Relaxed structures from a DFT study of the gas-phase reaction SiCl3(CH2CH2CH3) + Si(O)(OSiH3)2 → SiCl(OSiH3)2(OSiCl2(CH2CH2CH3)); second reactant: a molecular model of a silanone, surface modeled: silica

They can include metastable forms and fragments. Learned potentials proposed many of the starting structures.

A free molecule (3 C, 3 Cl, 13 H, 3 O and 4 Si atoms, singlet), relaxed in ωB97X-D3(BJ):
26
pbc="F F F"
C 0.834 2.203 -1.317
H 0.355 2.47 -0.36
H 0.218 1.423 -1.792
H 0.802 3.09 -1.968
C 2.273 1.731 -1.101
H 2.7 1.401 -2.063
H 2.89 2.582 -0.768
C 2.41 0.599 -0.07
H 3.469 0.32 0.059
H 2.054 0.928 0.922
Si 1.501 -0.958 -0.461
Cl 2.022 -2.405 0.894
Cl 1.98 -1.621 -2.327
O -0.116 -0.809 -0.415
Si -1.298 -0.763 0.694
Cl -0.653 0.411 2.242
O -2.607 -0.106 0.036
Si -3.042 1.246 -0.799
H -2.517 1.167 -2.184
H -4.521 1.305 -0.818
H -2.491 2.449 -0.126
O -1.645 -2.224 1.249
Si -1.235 -3.358 2.373
H -0.577 -4.496 1.691
H -0.324 -2.766 3.382
H -2.483 -3.818 3.028

The products' complex (3 C, 3 Cl, 13 H, 3 O and 4 Si atoms, singlet), relaxed in ωB97X-D3(BJ):
26
pbc="F F F"
C 4.746 0.898 0.384
H 5.576 0.788 1.1
H 5 0.317 -0.518
H 4.69 1.959 0.092
C 3.425 0.423 0.988
H 3.518 -0.63 1.303
H 3.21 0.996 1.906
C 2.245 0.56 0.017
H 2.425 -0.023 -0.903
H 2.119 1.611 -0.299
Si 0.63 0.006 0.704
Cl 0.142 1.068 2.379
Cl 0.716 -1.965 1.253
Cl -3.163 1.44 0.333
O -0.55 0.186 -0.392
Si -2.14 -0.084 -0.568
O -2.481 -0.089 -2.137
Si -3.613 0.563 -3.146
H -4.974 0.269 -2.636
H -3.424 -0.057 -4.477
H -3.419 2.03 -3.236
O -2.567 -1.473 0.116
Si -2.941 -2.065 1.612
H -2.314 -1.223 2.659
H -4.416 -2.05 1.773
H -2.439 -3.455 1.694
